Relaxed structures: Ag(111) on CaZrO3(001) (orthorhombic perovskite structure)

The metal film is strained to fit the substrate, and the learned potential PET-MAD placed it. DFT then relaxed the substrate's upper half and the film's two nearest planes, with the rest of the film rigid.

The interface (48 Ag, 16 Ca, 48 O and 16 Zr atoms), relaxed in r2SCAN+rVV10:
128
Lattice="5.7553 0 0 0 15.9817 0 0 0 30.3142" pbc="T T F"
O 4.909 0.064 5.5
O 4.909 3.932 5.5
O 4.909 8.054 5.5
O 4.909 11.922 5.5
O 2.657 5.993 5.687
O 2.657 13.984 5.687
Ca 0.3 5.993 6.01
Ca 0.3 13.984 6.01
Ca 0.242 1.998 6.229
Ca 0.242 9.988 6.229
O 2.628 1.997 6.313
Zr 3.162 4.067 6.335
Zr 3.163 7.918 6.335
O 2.628 9.988 6.313
Zr 3.162 12.058 6.335
Zr 3.163 15.909 6.335
O 1.221 4.354 7.431
O 1.222 7.632 7.431
O 1.221 12.345 7.431
O 1.222 15.623 7.431
O 3.927 4.357 8.133
O 3.927 7.628 8.133
O 3.927 12.348 8.133
O 3.927 15.619 8.133
O 5.479 1.998 8.465
O 5.479 9.988 8.465
Zr 0.063 0.003 9.065
Zr 0.062 3.992 9.065
Ca 2.573 5.993 9.084
Zr 0.063 7.994 9.065
Zr 0.062 11.983 9.065
Ca 2.573 13.983 9.084
Ca 3.201 1.997 9.221
Ca 3.201 9.988 9.221
O 0.223 5.993 9.666
O 0.223 13.984 9.666
O 1.729 0.461 10.206
O 1.729 3.535 10.206
O 1.729 8.452 10.206
O 1.729 11.525 10.206
O 4.593 0.493 10.783
O 4.601 3.531 10.803
O 4.601 8.456 10.804
O 4.591 11.493 10.782
O 3.11 5.994 11.349
O 3.113 13.985 11.325
Ca 0.291 1.988 11.845
Ca 0.291 10 11.844
Zr 2.932 0.007 11.923
Zr 2.921 3.983 11.926
Ca 5.454 5.995 11.903
Zr 2.92 8.006 11.927
Zr 2.933 11.982 11.922
Ca 5.45 13.987 11.928
O 2.607 1.998 12.527
O 2.606 9.991 12.527
O 1.044 4.384 12.893
O 1.044 7.606 12.894
O 1.057 12.366 12.868
O 1.058 15.607 12.871
O 4.023 4.329 13.628
O 4.02 7.662 13.631
O 4.094 12.378 13.569
O 4.093 15.597 13.571
O 5.537 1.998 14.364
O 5.535 9.994 14.362
Zr 0.201 4.043 14.649
Zr 0.2 7.949 14.649
Zr 0.243 12.031 14.641
Zr 0.244 15.942 14.645
Ca 3.15 2.032 14.764
Ca 3.149 9.957 14.766
Ca 3.122 5.995 14.989
Ca 3.158 13.987 14.97
O 5.527 5.996 15.253
O 5.631 13.986 15.266
O 2.022 0.138 15.486
O 2.022 11.853 15.478
O 1.932 3.876 15.59
O 1.927 8.121 15.596
Ag 2.157 0.623 17.764
Ag 5.011 0.745 17.793
Ag 0.845 3.337 17.763
Ag 3.758 3.386 17.776
Ag 5.133 6.023 17.762
Ag 3.759 8.633 17.782
Ag 0.841 8.709 17.756
Ag 5.005 11.275 17.808
Ag 2.153 11.439 17.762
Ag 0.661 14.026 17.788
Ag 2.259 6.002 17.971
Ag 3.617 13.997 17.983
Ag 2.241 9.664 20.038
Ag 0.752 1.663 20.06
Ag 3.593 1.657 20.067
Ag 2.229 4.259 20.105
Ag 5.125 4.339 20.064
Ag 0.78 7.013 20.088
Ag 3.688 6.997 20.106
Ag 5.13 9.623 20.084
Ag 0.738 12.315 20.066
Ag 3.617 12.254 20.116
Ag 2.147 14.986 20.099
Ag 5.07 15.021 20.113
Ag 2.202 2.623 22.349
Ag 5.08 2.623 22.349
Ag 0.763 5.286 22.349
Ag 3.641 5.286 22.349
Ag 2.202 7.95 22.349
Ag 5.08 7.95 22.349
Ag 0.763 10.613 22.349
Ag 3.641 10.613 22.349
Ag 2.202 13.277 22.349
Ag 5.08 13.277 22.349
Ag 0.763 15.941 22.349
Ag 3.641 15.941 22.349
Ag 2.202 0.847 24.702
Ag 5.08 0.847 24.702
Ag 0.763 3.51 24.702
Ag 3.641 3.51 24.702
Ag 2.202 6.174 24.702
Ag 5.08 6.174 24.702
Ag 0.763 8.838 24.702
Ag 3.641 8.838 24.702
Ag 2.202 11.501 24.702
Ag 5.08 11.501 24.702
Ag 0.763 14.165 24.702
Ag 3.641 14.165 24.702

The substrate's slab alone (16 Ca, 48 O and 16 Zr atoms), relaxed in r2SCAN+rVV10:
80
Lattice="5.7553 0 0 0 15.9817 0 0 0 30.3142" pbc="T T F"
O 4.909 0.064 5.5
O 4.909 3.932 5.5
O 4.909 8.054 5.5
O 4.909 11.922 5.5
O 2.657 5.993 5.687
O 2.657 13.984 5.687
Ca 0.3 5.993 6.01
Ca 0.3 13.984 6.01
Ca 0.242 1.998 6.229
Ca 0.242 9.988 6.229
O 2.628 1.997 6.313
Zr 3.162 4.067 6.335
Zr 3.163 7.918 6.335
O 2.628 9.988 6.313
Zr 3.162 12.058 6.335
Zr 3.163 15.909 6.335
O 1.221 4.354 7.431
O 1.222 7.632 7.431
O 1.221 12.345 7.431
O 1.222 15.623 7.431
O 3.927 4.357 8.133
O 3.927 7.628 8.133
O 3.927 12.348 8.133
O 3.927 15.619 8.133
O 5.479 1.998 8.465
O 5.479 9.988 8.465
Zr 0.063 0.003 9.065
Zr 0.062 3.992 9.065
Ca 2.573 5.993 9.084
Zr 0.063 7.994 9.065
Zr 0.062 11.983 9.065
Ca 2.573 13.983 9.084
Ca 3.201 1.997 9.221
Ca 3.201 9.988 9.221
O 0.223 5.993 9.666
O 0.223 13.984 9.666
O 1.729 0.461 10.206
O 1.729 3.535 10.206
O 1.729 8.452 10.206
O 1.729 11.525 10.206
O 4.596 0.498 10.775
O 4.596 3.496 10.775
O 4.596 8.489 10.775
O 4.596 11.487 10.775
O 3.119 5.993 11.332
O 3.119 13.984 11.332
Ca 0.329 1.998 11.775
Ca 0.329 9.988 11.775
Zr 2.949 0.008 11.929
Zr 2.949 3.987 11.929
Ca 5.46 5.993 11.925
Zr 2.949 7.999 11.929
Zr 2.949 11.978 11.929
Ca 5.46 13.984 11.925
O 2.605 1.998 12.541
O 2.605 9.988 12.541
O 1.059 4.358 12.864
O 1.059 7.627 12.864
O 1.059 12.349 12.864
O 1.059 15.618 12.864
O 4.115 4.352 13.559
O 4.115 7.634 13.559
O 4.115 12.343 13.559
O 4.115 15.625 13.559
O 5.518 1.997 14.689
Zr 0.298 4.066 14.662
Zr 0.298 7.919 14.661
O 5.518 9.988 14.689
Zr 0.298 12.057 14.662
Zr 0.298 15.91 14.661
Ca 3.133 1.997 14.77
Ca 3.133 9.988 14.77
Ca 3.19 5.993 14.979
Ca 3.19 13.984 14.979
O 5.546 5.993 15.306
O 5.546 13.984 15.306
O 2.046 0.061 15.495
O 2.046 3.934 15.495
O 2.046 8.052 15.495
O 2.046 11.925 15.495

The strained film alone (48 Ag atoms), relaxed in r2SCAN+rVV10:
48
Lattice="5.7553 0 0 0 15.9817 0 0 0 30.3142" pbc="T T F"
Ag 2.087 1.391 17.964
Ag 4.965 1.391 17.964
Ag 0.648 4.054 17.964
Ag 3.526 4.054 17.964
Ag 2.087 6.718 17.964
Ag 4.965 6.718 17.964
Ag 0.648 9.381 17.964
Ag 3.526 9.381 17.964
Ag 2.087 12.045 17.964
Ag 4.965 12.045 17.964
Ag 0.648 14.709 17.964
Ag 3.526 14.709 17.964
Ag 0.649 2.352 20.233
Ag 3.527 2.352 20.233
Ag 2.088 5.015 20.233
Ag 4.966 5.015 20.233
Ag 0.649 7.679 20.233
Ag 3.527 7.679 20.233
Ag 2.088 10.342 20.233
Ag 4.966 10.342 20.233
Ag 0.649 13.006 20.233
Ag 3.527 13.006 20.233
Ag 2.088 15.67 20.233
Ag 4.966 15.67 20.233
Ag 0.651 0.663 22.491
Ag 3.529 0.663 22.491
Ag 2.09 3.326 22.491
Ag 4.968 3.326 22.491
Ag 0.651 5.99 22.491
Ag 3.529 5.99 22.491
Ag 2.09 8.653 22.491
Ag 4.968 8.653 22.491
Ag 0.651 11.317 22.491
Ag 3.529 11.317 22.491
Ag 2.09 13.981 22.491
Ag 4.968 13.981 22.491
Ag 2.09 1.55 24.844
Ag 4.968 1.55 24.844
Ag 0.651 4.214 24.844
Ag 3.529 4.214 24.844
Ag 2.09 6.878 24.844
Ag 4.968 6.878 24.844
Ag 0.651 9.541 24.844
Ag 3.529 9.541 24.844
Ag 2.09 12.205 24.844
Ag 4.968 12.205 24.844
Ag 0.651 14.868 24.844
Ag 3.529 14.868 24.844
